Relaxed structures from a DFT study of the reaction Cl* + H* → HCl(g) (recombinative desorption) at the two atoms of one dimer (Si-Cl and Si-H) on otherwise clean Si0.5Ge0.5(001)-2×1, strained to the lattice of Si (−2.0%)

They can include metastable forms and reference structures, such as a clean host or a free molecule. Learned potentials proposed many of the starting structures, and made any amorphous part.

A slab (ClGe55H33Si57), relaxed in r2SCAN+rVV10 with the first 64 atoms held:
146
Lattice="15.3748 0 0 0 15.3748 0 0 0 25" pbc="T T F"
H 1.922 0.803 6.033
H 5.766 0.766 6
H 9.609 0.803 6.033
H 13.453 0.766 6
H 1.922 3.04 6.033
H 9.609 3.04 6.033
H 5.766 3.078 6
H 13.453 3.078 6
H 1.922 4.647 6.033
H 5.766 4.647 6.033
H 9.609 4.61 6
H 13.453 4.61 6
H 1.922 6.884 6.033
H 5.766 6.884 6.033
H 9.609 6.921 6
H 13.453 6.921 6
H 1.922 8.453 6
H 5.766 8.453 6
H 9.609 8.453 6
H 13.453 8.491 6.033
H 13.453 10.728 6.033
H 1.922 10.765 6
H 5.766 10.765 6
H 9.609 10.765 6
H 1.922 12.335 6.033
H 5.766 12.335 6.033
H 9.609 12.297 6
H 13.453 12.335 6.033
H 1.922 14.571 6.033
H 5.766 14.571 6.033
H 9.609 14.609 6
H 13.453 14.571 6.033
Si 1.922 1.922 7.018
Ge 5.766 1.922 7.018
Si 9.609 1.922 7.018
Ge 13.453 1.922 7.018
Si 1.922 5.766 7.018
Si 5.766 5.766 7.018
Ge 9.609 5.766 7.018
Ge 13.453 5.766 7.018
Ge 1.922 9.609 7.018
Ge 5.766 9.609 7.018
Ge 9.609 9.609 7.018
Si 13.453 9.609 7.018
Si 1.922 13.453 7.018
Si 5.766 13.453 7.018
Ge 9.609 13.453 7.018
Si 13.453 13.453 7.018
Si 0 1.922 8.424
Ge 3.844 1.922 8.424
Si 7.687 1.922 8.424
Ge 11.531 1.922 8.424
Ge 0 5.766 8.424
Si 3.844 5.766 8.424
Ge 7.687 5.766 8.424
Ge 11.531 5.766 8.424
Ge 0 9.609 8.424
Si 3.844 9.609 8.424
Si 7.687 9.609 8.424
Si 11.531 9.609 8.424
Ge 0 13.453 8.424
Ge 3.844 13.453 8.424
Si 7.687 13.453 8.424
Si 11.531 13.453 8.424
Si 7.694 0.002 9.778
Si 15.345 0.028 9.807
Ge 7.629 3.818 9.843
Si 11.562 3.84 9.828
Ge 15.292 3.813 9.838
Si 3.852 3.87 9.787
Si 0.019 7.688 9.82
Ge 3.884 7.69 9.817
Ge 7.698 7.712 9.844
Ge 11.584 7.717 9.844
Ge 3.843 11.502 9.838
Si 7.67 11.529 9.79
Si 11.524 11.531 9.776
Si 15.338 11.533 9.82
Ge 3.873 0 9.868
Ge 11.582 15.344 9.863
Si 1.887 0.032 11.123
Ge 1.925 3.816 11.143
Si 1.93 7.721 11.13
Si 1.869 11.512 11.132
Si 9.599 11.525 11.105
Si 9.587 15.359 11.139
Ge 9.621 3.798 11.171
Si 9.645 7.716 11.169
Si 13.398 3.812 11.299
Ge 5.687 3.854 11.325
Ge 13.532 7.706 11.318
Ge 5.784 11.521 11.311
Ge 13.419 11.546 11.267
Ge 5.836 15.372 11.313
Si 13.511 15.373 11.307
Ge 5.79 7.703 11.353
Si 1.925 1.888 12.509
Si 9.59 1.857 12.527
Ge 1.926 5.797 12.519
Ge 9.602 5.783 12.533
Si 1.906 9.618 12.476
Si 9.572 9.628 12.474
Si 9.575 13.44 12.456
Ge 1.897 13.469 12.481
Si 13.433 1.912 12.69
Si 13.506 9.638 12.731
Si 13.48 13.469 12.718
Ge 5.71 1.919 12.806
Ge 13.52 5.725 12.766
Ge 5.786 5.771 12.835
Ge 5.772 13.448 12.815
Ge 5.773 9.625 12.851
Ge 0.045 2.041 14.026
Si 3.679 9.512 14.048
Ge 11.469 9.569 13.985
Si 0.105 9.709 14.013
Si 0.048 13.278 14.045
Ge 11.447 13.624 14
Si 3.675 1.783 14.071
Ge 11.456 1.827 14.051
Ge 7.766 2.005 14.137
Si 0.122 5.632 14.125
Ge 11.503 5.804 14.129
Si 7.851 9.708 14.07
Si 7.828 13.324 14.058
Si 3.72 13.618 14.082
Ge 7.821 5.706 14.181
Ge 3.759 5.945 14.182
Si 0.962 7.689 14.801
Si 8.698 15.333 14.835
Ge 2.819 3.844 14.915
Si 10.511 3.819 14.879
Ge 2.813 11.569 14.851
Ge 10.49 11.588 14.875
Ge 0.911 15.318 14.899
Si 10.786 7.728 15.324
Si 8.392 7.756 15.268
Si 0.509 11.493 15.536
Si 0.518 3.831 15.61
Si 3.155 7.799 15.606
Si 8.207 11.528 15.572
Ge 3.286 0.008 15.719
Ge 10.978 0.006 15.712
Ge 8.267 3.829 15.799
H 11.344 7.799 16.703
Cl 7.652 7.818 17.21

A slab (ClGe55H33Si57), relaxed in r2SCAN+rVV10 with the first 64 atoms held:
146
Lattice="15.3748 0 0 0 15.3748 0 0 0 25" pbc="T T F"
H 1.922 0.803 6.033
H 5.766 0.766 6
H 9.609 0.803 6.033
H 13.453 0.766 6
H 1.922 3.04 6.033
H 9.609 3.04 6.033
H 5.766 3.078 6
H 13.453 3.078 6
H 1.922 4.647 6.033
H 5.766 4.647 6.033
H 9.609 4.61 6
H 13.453 4.61 6
H 1.922 6.884 6.033
H 5.766 6.884 6.033
H 9.609 6.921 6
H 13.453 6.921 6
H 1.922 8.453 6
H 5.766 8.453 6
H 9.609 8.453 6
H 13.453 8.491 6.033
H 13.453 10.728 6.033
H 1.922 10.765 6
H 5.766 10.765 6
H 9.609 10.765 6
H 1.922 12.335 6.033
H 5.766 12.335 6.033
H 9.609 12.297 6
H 13.453 12.335 6.033
H 1.922 14.571 6.033
H 5.766 14.571 6.033
H 9.609 14.609 6
H 13.453 14.571 6.033
Si 1.922 1.922 7.018
Ge 5.766 1.922 7.018
Si 9.609 1.922 7.018
Ge 13.453 1.922 7.018
Si 1.922 5.766 7.018
Si 5.766 5.766 7.018
Ge 9.609 5.766 7.018
Ge 13.453 5.766 7.018
Ge 1.922 9.609 7.018
Ge 5.766 9.609 7.018
Ge 9.609 9.609 7.018
Si 13.453 9.609 7.018
Si 1.922 13.453 7.018
Si 5.766 13.453 7.018
Ge 9.609 13.453 7.018
Si 13.453 13.453 7.018
Si 0 1.922 8.424
Ge 3.844 1.922 8.424
Si 7.687 1.922 8.424
Ge 11.531 1.922 8.424
Ge 0 5.766 8.424
Si 3.844 5.766 8.424
Ge 7.687 5.766 8.424
Ge 11.531 5.766 8.424
Ge 0 9.609 8.424
Si 3.844 9.609 8.424
Si 7.687 9.609 8.424
Si 11.531 9.609 8.424
Ge 0 13.453 8.424
Ge 3.844 13.453 8.424
Si 7.687 13.453 8.424
Si 11.531 13.453 8.424
Si 7.666 0 9.79
Si 15.318 0.029 9.814
Ge 7.676 3.816 9.835
Si 11.602 3.845 9.832
Ge 15.33 3.815 9.844
Si 3.892 3.867 9.787
Ge 3.825 7.688 9.818
Ge 7.658 7.714 9.842
Ge 11.547 7.718 9.84
Si 15.345 7.686 9.825
Ge 3.878 11.504 9.833
Si 7.702 11.527 9.772
Si 11.561 11.531 9.779
Si 15.367 11.533 9.815
Ge 11.545 15.342 9.864
Ge 3.833 15.373 9.873
Si 1.848 0.029 11.148
Ge 1.978 3.813 11.143
Si 1.868 7.716 11.145
Si 1.908 11.511 11.119
Si 9.625 11.523 11.088
Ge 9.665 3.809 11.173
Si 9.599 7.724 11.16
Si 9.554 15.348 11.158
Si 13.466 0.007 11.301
Ge 5.748 3.838 11.312
Si 13.444 3.832 11.311
Ge 5.732 7.699 11.335
Ge 13.477 7.711 11.325
Ge 5.837 11.529 11.289
Ge 13.47 11.543 11.275
Ge 5.788 15.366 11.319
Si 1.923 1.896 12.524
Si 9.599 1.866 12.525
Ge 1.92 5.786 12.536
Ge 9.667 5.801 12.526
Si 1.908 9.629 12.47
Si 9.65 9.636 12.461
Ge 1.907 13.447 12.493
Si 9.592 13.41 12.463
Si 13.443 1.922 12.688
Si 13.484 9.64 12.747
Si 13.499 13.481 12.706
Ge 5.719 1.919 12.815
Ge 13.483 5.742 12.79
Ge 5.746 5.764 12.806
Ge 5.747 9.627 12.81
Ge 5.793 13.434 12.815
Ge 0.042 1.867 14.043
Si 0.101 9.545 14.001
Si 7.839 9.632 13.994
Si 3.675 9.707 14.041
Ge 11.459 9.679 14.029
Ge 11.473 13.322 13.986
Ge 7.788 1.773 14.122
Si 3.687 1.999 14.083
Ge 11.475 2.058 14.063
Ge 7.791 5.842 14.125
Si 0.095 5.91 14.119
Si 3.743 13.276 14.079
Si 7.841 13.544 14.079
Si 0.049 13.569 14.07
Ge 3.758 5.635 14.222
Ge 11.461 5.719 14.161
Si 2.801 7.699 14.819
Si 0.949 11.562 14.78
Si 8.79 11.577 14.829
Si 0.954 3.892 14.852
Ge 2.853 15.311 14.882
Ge 10.553 15.361 14.874
Ge 8.786 3.811 14.986
Si 10.909 7.739 15.294
Si 8.52 7.795 15.286
Si 0.574 7.765 15.519
Si 8.268 15.3 15.618
Si 11.08 3.846 15.652
Ge 3.221 11.49 15.668
Ge 11.061 11.525 15.685
Ge 0.474 15.37 15.691
Ge 3.213 3.742 15.757
H 11.391 7.817 16.704
Cl 7.704 7.89 17.196

A slab (Ge55H32Si57), relaxed in r2SCAN+rVV10 with the first 64 atoms held:
144
Lattice="15.3748 0 0 0 15.3748 0 0 0 25" pbc="T T F"
H 1.922 0.803 6.033
H 5.766 0.766 6
H 9.609 0.803 6.033
H 13.453 0.766 6
H 1.922 3.04 6.033
H 9.609 3.04 6.033
H 5.766 3.078 6
H 13.453 3.078 6
H 1.922 4.647 6.033
H 5.766 4.647 6.033
H 9.609 4.61 6
H 13.453 4.61 6
H 1.922 6.884 6.033
H 5.766 6.884 6.033
H 9.609 6.921 6
H 13.453 6.921 6
H 1.922 8.453 6
H 5.766 8.453 6
H 9.609 8.453 6
H 13.453 8.491 6.033
H 13.453 10.728 6.033
H 1.922 10.765 6
H 5.766 10.765 6
H 9.609 10.765 6
H 1.922 12.335 6.033
H 5.766 12.335 6.033
H 9.609 12.297 6
H 13.453 12.335 6.033
H 1.922 14.571 6.033
H 5.766 14.571 6.033
H 9.609 14.609 6
H 13.453 14.571 6.033
Si 1.922 1.922 7.018
Ge 5.766 1.922 7.018
Si 9.609 1.922 7.018
Ge 13.453 1.922 7.018
Si 1.922 5.766 7.018
Si 5.766 5.766 7.018
Ge 9.609 5.766 7.018
Ge 13.453 5.766 7.018
Ge 1.922 9.609 7.018
Ge 5.766 9.609 7.018
Ge 9.609 9.609 7.018
Si 13.453 9.609 7.018
Si 1.922 13.453 7.018
Si 5.766 13.453 7.018
Ge 9.609 13.453 7.018
Si 13.453 13.453 7.018
Si 0 1.922 8.424
Ge 3.844 1.922 8.424
Si 7.687 1.922 8.424
Ge 11.531 1.922 8.424
Ge 0 5.766 8.424
Si 3.844 5.766 8.424
Ge 7.687 5.766 8.424
Ge 11.531 5.766 8.424
Ge 0 9.609 8.424
Si 3.844 9.609 8.424
Si 7.687 9.609 8.424
Si 11.531 9.609 8.424
Ge 0 13.453 8.424
Ge 3.844 13.453 8.424
Si 7.687 13.453 8.424
Si 11.531 13.453 8.424
Si 7.669 0 9.791
Si 15.321 0.029 9.813
Ge 7.669 3.813 9.828
Si 11.6 3.846 9.831
Ge 15.324 3.816 9.846
Si 3.89 3.868 9.787
Ge 3.825 7.688 9.82
Ge 7.67 7.715 9.846
Ge 11.545 7.718 9.847
Si 15.343 7.686 9.826
Ge 3.876 11.503 9.834
Si 7.697 11.529 9.766
Si 11.562 11.533 9.776
Si 15.362 11.531 9.817
Ge 11.548 15.342 9.863
Ge 3.835 15.373 9.874
Si 1.851 0.025 11.148
Ge 1.975 3.81 11.141
Si 1.868 7.712 11.146
Si 1.905 11.509 11.118
Si 9.62 11.533 11.071
Ge 9.654 3.799 11.159
Si 9.603 7.727 11.185
Si 9.558 15.348 11.157
Si 13.471 0.007 11.3
Ge 5.748 3.835 11.312
Si 13.438 3.839 11.319
Ge 5.741 7.699 11.331
Ge 13.479 7.71 11.332
Ge 5.838 11.53 11.289
Ge 13.466 11.537 11.283
Ge 5.793 15.366 11.32
Si 1.927 1.893 12.522
Si 9.604 1.864 12.522
Ge 1.921 5.78 12.537
Ge 9.687 5.78 12.535
Si 1.909 9.627 12.469
Si 9.669 9.663 12.463
Ge 1.909 13.443 12.494
Si 9.596 13.411 12.456
Si 13.447 1.923 12.685
Si 13.503 13.483 12.704
Ge 5.723 1.918 12.817
Ge 13.469 5.747 12.81
Ge 5.751 5.767 12.802
Ge 5.749 9.623 12.809
Si 13.472 9.635 12.763
Ge 5.797 13.432 12.817
Ge 0.048 1.873 14.039
Si 0.102 9.551 14.001
Si 3.677 9.708 14.04
Si 7.835 9.665 14.019
Ge 11.477 13.321 13.98
Ge 7.795 1.774 14.119
Si 3.689 1.997 14.082
Ge 11.482 2.065 14.061
Si 0.095 5.916 14.123
Ge 11.449 9.644 14.067
Si 3.746 13.275 14.08
Si 7.849 13.539 14.074
Si 0.051 13.574 14.073
Ge 3.764 5.632 14.22
Ge 7.771 5.812 14.184
Ge 11.453 5.768 14.206
Si 0.958 3.899 14.85
Si 2.809 7.698 14.818
Si 0.95 11.567 14.782
Si 8.83 11.588 14.832
Si 8.903 7.773 14.852
Ge 2.859 15.31 14.886
Ge 10.561 15.364 14.864
Ge 8.827 3.795 14.99
Si 0.585 7.771 15.516
Si 11.079 7.753 15.56
Si 8.278 15.298 15.611
Ge 0.478 0.003 15.691
Si 11.115 3.853 15.659
Ge 3.223 11.491 15.668
Ge 11.093 11.527 15.691
Ge 3.218 3.74 15.756

A slab (Ge55H32Si57), relaxed in r2SCAN+rVV10 with the first 64 atoms held:
144
Lattice="15.3748 0 0 0 15.3748 0 0 0 25" pbc="T T F"
H 1.922 0.803 6.033
H 5.766 0.766 6
H 9.609 0.803 6.033
H 13.453 0.766 6
H 1.922 3.04 6.033
H 9.609 3.04 6.033
H 5.766 3.078 6
H 13.453 3.078 6
H 1.922 4.647 6.033
H 5.766 4.647 6.033
H 9.609 4.61 6
H 13.453 4.61 6
H 1.922 6.884 6.033
H 5.766 6.884 6.033
H 9.609 6.921 6
H 13.453 6.921 6
H 1.922 8.453 6
H 5.766 8.453 6
H 9.609 8.453 6
H 13.453 8.491 6.033
H 13.453 10.728 6.033
H 1.922 10.765 6
H 5.766 10.765 6
H 9.609 10.765 6
H 1.922 12.335 6.033
H 5.766 12.335 6.033
H 9.609 12.297 6
H 13.453 12.335 6.033
H 1.922 14.571 6.033
H 5.766 14.571 6.033
H 9.609 14.609 6
H 13.453 14.571 6.033
Si 1.922 1.922 7.018
Ge 5.766 1.922 7.018
Si 9.609 1.922 7.018
Ge 13.453 1.922 7.018
Si 1.922 5.766 7.018
Si 5.766 5.766 7.018
Ge 9.609 5.766 7.018
Ge 13.453 5.766 7.018
Ge 1.922 9.609 7.018
Ge 5.766 9.609 7.018
Ge 9.609 9.609 7.018
Si 13.453 9.609 7.018
Si 1.922 13.453 7.018
Si 5.766 13.453 7.018
Ge 9.609 13.453 7.018
Si 13.453 13.453 7.018
Si 0 1.922 8.424
Ge 3.844 1.922 8.424
Si 7.687 1.922 8.424
Ge 11.531 1.922 8.424
Ge 0 5.766 8.424
Si 3.844 5.766 8.424
Ge 7.687 5.766 8.424
Ge 11.531 5.766 8.424
Ge 0 9.609 8.424
Si 3.844 9.609 8.424
Si 7.687 9.609 8.424
Si 11.531 9.609 8.424
Ge 0 13.453 8.424
Ge 3.844 13.453 8.424
Si 7.687 13.453 8.424
Si 11.531 13.453 8.424
Si 7.692 0.002 9.776
Si 15.347 0.028 9.804
Ge 7.616 3.817 9.836
Si 11.559 3.842 9.83
Ge 15.285 3.815 9.84
Si 3.847 3.87 9.788
Si 0.02 7.688 9.82
Ge 3.888 7.69 9.816
Ge 3.841 11.501 9.838
Si 7.666 11.53 9.785
Si 11.528 11.531 9.774
Si 15.334 11.531 9.824
Ge 3.873 0 9.867
Ge 7.714 7.712 9.85
Ge 11.59 7.715 9.851
Ge 11.582 15.343 9.862
Si 1.887 0.032 11.122
Ge 1.919 3.815 11.143
Si 1.933 7.723 11.127
Si 1.867 11.513 11.134
Si 9.596 11.534 11.089
Si 9.585 15.358 11.132
Ge 9.605 3.793 11.157
Si 9.659 7.718 11.192
Ge 5.683 3.849 11.326
Si 13.393 3.82 11.309
Ge 5.8 7.704 11.348
Ge 13.541 7.704 11.327
Ge 5.784 11.523 11.309
Ge 13.416 11.538 11.278
Ge 5.836 15.37 11.31
Si 13.515 15.372 11.301
Si 9.576 13.44 12.447
Si 1.926 1.886 12.509
Si 9.589 1.856 12.515
Ge 1.926 5.8 12.516
Si 1.911 9.618 12.477
Si 9.603 9.652 12.48
Ge 1.898 13.471 12.481
Ge 9.636 5.766 12.555
Si 13.437 1.911 12.684
Si 13.499 9.63 12.75
Si 13.483 13.471 12.713
Ge 5.711 1.915 12.806
Ge 13.512 5.73 12.787
Ge 5.784 5.774 12.83
Ge 5.777 9.621 12.847
Ge 5.776 13.447 12.815
Ge 11.456 1.839 14.03
Ge 0.046 2.041 14.025
Si 3.685 9.513 14.049
Ge 11.473 9.495 14.036
Si 0.111 9.705 14.017
Si 0.049 13.279 14.045
Ge 11.448 13.621 13.984
Si 3.677 1.778 14.072
Ge 7.77 1.997 14.129
Si 0.127 5.637 14.126
Si 7.851 9.738 14.076
Si 7.833 13.306 14.053
Si 3.723 13.618 14.08
Ge 7.793 5.657 14.22
Ge 3.758 5.944 14.179
Ge 11.514 5.891 14.188
Si 0.976 7.69 14.806
Si 8.735 7.724 14.847
Si 8.705 15.322 14.816
Ge 2.821 3.84 14.912
Si 10.57 3.859 14.863
Ge 2.816 11.57 14.85
Ge 10.544 11.56 14.864
Ge 0.91 15.319 14.902
Si 0.515 11.494 15.536
Si 0.523 3.832 15.607
Si 10.942 7.749 15.622
Si 3.173 7.799 15.61
Si 8.253 11.536 15.591
Ge 3.286 0.004 15.719
Ge 10.98 0.01 15.696
Ge 8.318 3.789 15.81

A slab (Ge55H32Si57), relaxed in r2SCAN+rVV10 with the first 64 atoms held:
144
Lattice="15.3748 0 0 0 15.3748 0 0 0 25" pbc="T T F"
H 1.922 0.803 6.033
H 5.766 0.766 6
H 9.609 0.803 6.033
H 13.453 0.766 6
H 1.922 3.04 6.033
H 9.609 3.04 6.033
H 5.766 3.078 6
H 13.453 3.078 6
H 1.922 4.647 6.033
H 5.766 4.647 6.033
H 9.609 4.61 6
H 13.453 4.61 6
H 1.922 6.884 6.033
H 5.766 6.884 6.033
H 9.609 6.921 6
H 13.453 6.921 6
H 1.922 8.453 6
H 5.766 8.453 6
H 9.609 8.453 6
H 13.453 8.491 6.033
H 13.453 10.728 6.033
H 1.922 10.765 6
H 5.766 10.765 6
H 9.609 10.765 6
H 1.922 12.335 6.033
H 5.766 12.335 6.033
H 9.609 12.297 6
H 13.453 12.335 6.033
H 1.922 14.571 6.033
H 5.766 14.571 6.033
H 9.609 14.609 6
H 13.453 14.571 6.033
Si 1.922 1.922 7.018
Ge 5.766 1.922 7.018
Si 9.609 1.922 7.018
Ge 13.453 1.922 7.018
Si 1.922 5.766 7.018
Si 5.766 5.766 7.018
Ge 9.609 5.766 7.018
Ge 13.453 5.766 7.018
Ge 1.922 9.609 7.018
Ge 5.766 9.609 7.018
Ge 9.609 9.609 7.018
Si 13.453 9.609 7.018
Si 1.922 13.453 7.018
Si 5.766 13.453 7.018
Ge 9.609 13.453 7.018
Si 13.453 13.453 7.018
Si 0 1.922 8.424
Ge 3.844 1.922 8.424
Si 7.687 1.922 8.424
Ge 11.531 1.922 8.424
Ge 0 5.766 8.424
Si 3.844 5.766 8.424
Ge 7.687 5.766 8.424
Ge 11.531 5.766 8.424
Ge 0 9.609 8.424
Si 3.844 9.609 8.424
Si 7.687 9.609 8.424
Si 11.531 9.609 8.424
Ge 0 13.453 8.424
Ge 3.844 13.453 8.424
Si 7.687 13.453 8.424
Si 11.531 13.453 8.424
Si 7.665 0 9.789
Si 15.318 0.029 9.814
Ge 7.679 3.819 9.837
Si 11.612 3.845 9.825
Ge 15.337 3.815 9.844
Si 3.9 3.869 9.79
Ge 3.826 7.688 9.818
Ge 7.651 7.714 9.849
Ge 11.528 7.718 9.848
Si 15.341 7.685 9.823
Ge 3.884 11.501 9.838
Si 7.696 11.529 9.769
Si 11.563 11.532 9.775
Si 15.369 11.532 9.814
Ge 3.831 -0.001 9.87
Ge 11.548 15.343 9.859
Si 1.848 0.028 11.147
Ge 1.984 3.813 11.145
Si 1.866 7.716 11.14
Si 1.91 11.51 11.118
Si 9.623 11.537 11.071
Si 9.558 15.356 11.149
Ge 9.68 3.81 11.16
Si 9.583 7.736 11.185
Si 13.465 0.002 11.3
Ge 5.755 3.846 11.323
Si 13.449 3.823 11.309
Ge 5.724 7.7 11.348
Ge 13.467 7.706 11.318
Ge 5.842 11.517 11.302
Ge 13.471 11.542 11.271
Ge 5.785 15.365 11.313
Si 9.591 13.419 12.449
Si 1.923 1.895 12.526
Si 9.601 1.872 12.511
Ge 1.916 5.789 12.532
Ge 9.631 5.793 12.548
Si 1.902 9.627 12.468
Si 9.606 9.67 12.468
Ge 1.905 13.447 12.491
Si 13.44 1.915 12.688
Si 13.488 9.631 12.735
Si 13.494 13.476 12.705
Ge 5.719 1.915 12.81
Ge 13.487 5.738 12.783
Ge 5.756 5.769 12.829
Ge 5.765 9.62 12.839
Ge 5.788 13.435 12.809
Ge 0.039 1.86 14.043
Si 0.095 9.538 14.003
Si 3.671 9.705 14.036
Ge 11.464 9.705 14.018
Ge 11.467 13.296 13.98
Ge 7.792 1.784 14.103
Si 3.689 1.998 14.083
Ge 11.467 2.045 14.054
Si 0.096 5.906 14.12
Si 7.842 9.544 14.063
Si 3.741 13.277 14.077
Si 7.841 13.54 14.056
Si 0.047 13.565 14.066
Ge 3.752 5.641 14.22
Ge 11.492 5.639 14.201
Ge 7.784 5.932 14.185
Si 0.954 3.884 14.848
Si 2.787 7.701 14.818
Si 10.551 7.692 14.834
Si 8.732 11.544 14.811
Si 0.941 11.557 14.778
Ge 2.853 15.311 14.882
Ge 10.551 15.341 14.86
Ge 8.722 3.849 14.985
Si 0.56 7.76 15.524
Si 8.348 7.807 15.606
Si 8.268 15.301 15.6
Si 11.028 3.791 15.683
Ge 3.211 11.488 15.661
Ge 11.011 11.521 15.697
Ge 0.472 15.364 15.69
Ge 3.211 3.745 15.752
